Relaxed crystal structures

Li4Sr2MgGe2N6 (C2/m), relaxed in r2SCAN:
{"group": "C2/m", "cell": {"a": 6.1, "b": 10.293, "c": 5.899, "beta": 94.29}, "sites": [["Li", "8j", 0.1608, 0.1694, 0.6206], ["Sr", "4g", 0, 0.3237, 0], ["Mg", "2a", 0, 0, 0], ["Ge", "4i", 0.3116, 0, 0.3697], ["N", "4i", 0.3739, 0, 0.6913], ["N", "8j", 0.1613, 0.145, 0.2543]]}

Na4Ca2MgGe2N6 (C2/m), relaxed in r2SCAN:
{"group": "C2/m", "cell": {"a": 6.673, "b": 10.323, "c": 5.89, "beta": 98.23}, "sites": [["Na", "8j", 0.1544, 0.1675, 0.6418], ["Ca", "4g", 0, 0.3223, 0], ["Mg", "2a", 0, 0, 0], ["Ge", "4i", 0.3268, 0, 0.349], ["N", "4i", 0.3928, 0, 0.6873], ["N", "8j", 0.1821, 0.1419, 0.2149]]}

Li4Ca3Si2N6 (C2/m), no spin, relaxed in r2SCAN:
{"group": "C2/m", "cell": {"a": 5.932, "b": 9.965, "c": 5.67, "beta": 92.06}, "sites": [["Li", "8j", 0.1602, 0.174, 0.6178], ["Ca", "4g", 0, 0.3227, 0], ["Ca", "2a", 0, 0, 0], ["Si", "4i", 0.3273, 0, 0.3726], ["N", "4i", 0.3719, 0, 0.6896], ["N", "8j", 0.1941, 0.1461, 0.265]]}

Li4Sr2MgSi2N6 (C2/m), relaxed in r2SCAN:
{"group": "C2/m", "cell": {"a": 6.009, "b": 10.095, "c": 5.83, "beta": 96.34}, "sites": [["Li", "8j", 0.1635, 0.1672, 0.6155], ["Sr", "4g", 0, 0.3229, 0], ["Mg", "2a", 0, 0, 0], ["Si", "4i", 0.3199, 0, 0.3711], ["N", "4i", 0.3835, 0, 0.6773], ["N", "8j", 0.1733, 0.1392, 0.2597]]}

Na4Ca2MgSi2N6 (C2/m), relaxed in r2SCAN:
{"group": "C2/m", "cell": {"a": 6.578, "b": 10.17, "c": 5.769, "beta": 99.94}, "sites": [["Na", "8j", 0.1533, 0.1655, 0.6394], ["Ca", "4g", 0, 0.3226, 0], ["Mg", "2a", 0, 0, 0], ["Si", "4i", 0.3342, 0, 0.3509], ["N", "4i", 0.3981, 0, 0.6742], ["N", "8j", 0.1956, 0.1367, 0.2215]]}

Na4Sr2MgSi2N6 (C2/m), relaxed in r2SCAN:
{"group": "C2/m", "cell": {"a": 6.69, "b": 10.39, "c": 6.011, "beta": 100.94}, "sites": [["Na", "8j", 0.157, 0.1649, 0.6309], ["Sr", "4g", 0, 0.3229, 0], ["Mg", "2a", 0, 0, 0], ["Si", "4i", 0.3334, 0, 0.3559], ["N", "4i", 0.4002, 0, 0.6647], ["N", "8j", 0.1934, 0.1336, 0.2303]]}

Li4Ca2MgGe2N6 (C2/m), relaxed in r2SCAN:
{"group": "C2/m", "cell": {"a": 5.956, "b": 9.978, "c": 5.685, "beta": 93.03}, "sites": [["Li", "8j", 0.1605, 0.1734, 0.6294], ["Ca", "4g", 0, 0.3226, 0], ["Mg", "2a", 0, 0, 0], ["Ge", "4i", 0.3132, 0, 0.3662], ["N", "4i", 0.3684, 0, 0.7022], ["N", "8j", 0.1663, 0.1502, 0.2466]]}
